Relaxed surfaces of IrPt (R-3m)

Miller indices refer to the conventional cell with roughly a = 2.8 Å, c = 27.3 Å. A slab's termination, or an adsorbate's site, needn't be the most stable one. Unless it was free, the lattice is the bulk crystal's, which may come from another functional.

A (0001) slab (2 Ir and 2 Pt atoms), relaxed in RPBE:
4
Lattice="2.7841 0 0 -1.3921 2.4111 0 0 0 21.0519" pbc="T T F"
Pt 0 0 7.168
Ir 0 1.607 9.47
Ir 1.392 0.804 11.582
Pt 0 0 13.884

A (0001) slab with H added as an adsorbate (1 H, 8 Ir and 8 Pt atoms), relaxed in RPBE with the first 8 atoms held:
17
Lattice="5.5683 0 0 -2.7841 4.8222 0 0 0 21.0519" pbc="T T F"
Pt 0 0 5.918
Pt 2.784 0 5.918
Pt -1.392 2.411 5.918
Pt 1.392 2.411 5.918
Ir 0 1.607 8.22
Ir 2.784 1.607 8.22
Ir -1.392 4.019 8.22
Ir 1.392 4.019 8.22
Ir 1.382 0.798 10.348
Ir 4.186 0.798 10.348
Ir 0 3.215 10.333
Ir 2.784 3.226 10.348
Pt 2.784 0.002 12.626
Pt 1.394 2.41 12.626
Pt 4.174 2.41 12.626
Pt 0 0 12.731
H 0 0 14.3

A (0001) slab with H added as an adsorbate (1 H, 8 Ir and 8 Pt atoms), relaxed in RPBE with the first 8 atoms held:
17
Lattice="5.5683 0 0 -2.7841 4.8222 0 0 0 21.0519" pbc="T T F"
Pt 0 0 5.918
Pt 2.784 0 5.918
Pt -1.392 2.411 5.918
Pt 1.392 2.411 5.918
Ir 0 1.607 8.22
Ir 2.784 1.607 8.22
Ir -1.392 4.019 8.22
Ir 1.392 4.019 8.22
Ir 1.392 0.802 10.336
Ir -0.001 3.216 10.336
Ir 2.785 3.216 10.336
Ir 4.176 0.804 10.354
Pt 1.392 2.411 12.619
Pt 2.804 0.012 12.674
Pt 5.548 0.012 12.674
Pt 4.176 2.388 12.674
H -1.392 4.019 13.586

A (0001) slab with H added as an adsorbate (1 H, 8 Ir and 8 Pt atoms), relaxed in RPBE with the first 8 atoms held:
17
Lattice="5.5683 0 0 -2.7841 4.8222 0 0 0 21.0519" pbc="T T F"
Pt 0 0 5.918
Pt 2.784 0 5.918
Pt -1.392 2.411 5.918
Pt 1.392 2.411 5.918
Ir 0 1.607 8.22
Ir 2.784 1.607 8.22
Ir -1.392 4.019 8.22
Ir 1.392 4.019 8.22
Ir 1.392 0.804 10.336
Ir 4.176 0.805 10.34
Ir -0.001 3.214 10.34
Ir 2.785 3.214 10.34
Pt -1.392 2.411 12.619
Pt 1.392 2.433 12.677
Pt 0.019 4.811 12.677
Pt 2.765 4.811 12.677
H 1.392 0.804 13.586

A (0001) slab with O added as an adsorbate (8 Ir, 1 O and 8 Pt atoms), relaxed in RPBE with the first 8 atoms held:
17
Lattice="5.5683 0 0 -2.7841 4.8222 0 0 0 21.0519" pbc="T T F"
Pt 0 0 5.918
Pt 2.784 0 5.918
Pt -1.392 2.411 5.918
Pt 1.392 2.411 5.918
Ir 0 1.607 8.22
Ir 2.784 1.607 8.22
Ir -1.392 4.019 8.22
Ir 1.392 4.019 8.22
Ir 1.391 0.802 10.325
Ir -0.002 3.215 10.325
Ir 2.785 3.215 10.325
Ir 4.175 0.803 10.434
Pt 1.391 2.411 12.595
Pt 2.809 0.014 12.684
Pt 5.541 0.015 12.684
Pt 4.175 2.38 12.684
O -1.393 4.018 13.965

A (0001) slab with O added as an adsorbate (8 Ir, 1 O and 8 Pt atoms), relaxed in RPBE with the first 8 atoms held:
17
Lattice="5.5683 0 0 -2.7841 4.8222 0 0 0 21.0519" pbc="T T F"
Pt 0 0 5.918
Pt 2.784 0 5.918
Pt -1.392 2.411 5.918
Pt 1.392 2.411 5.918
Ir 0 1.607 8.22
Ir 2.784 1.607 8.22
Ir -1.392 4.019 8.22
Ir 1.392 4.019 8.22
Ir 4.176 0.804 10.31
Ir 1.392 0.779 10.354
Ir -0.021 3.227 10.354
Ir 2.805 3.227 10.354
Pt 1.392 2.411 12.592
Pt -1.392 2.414 12.678
Pt -2.782 4.821 12.678
Pt -0.003 4.821 12.678
O 4.176 0.804 14.027
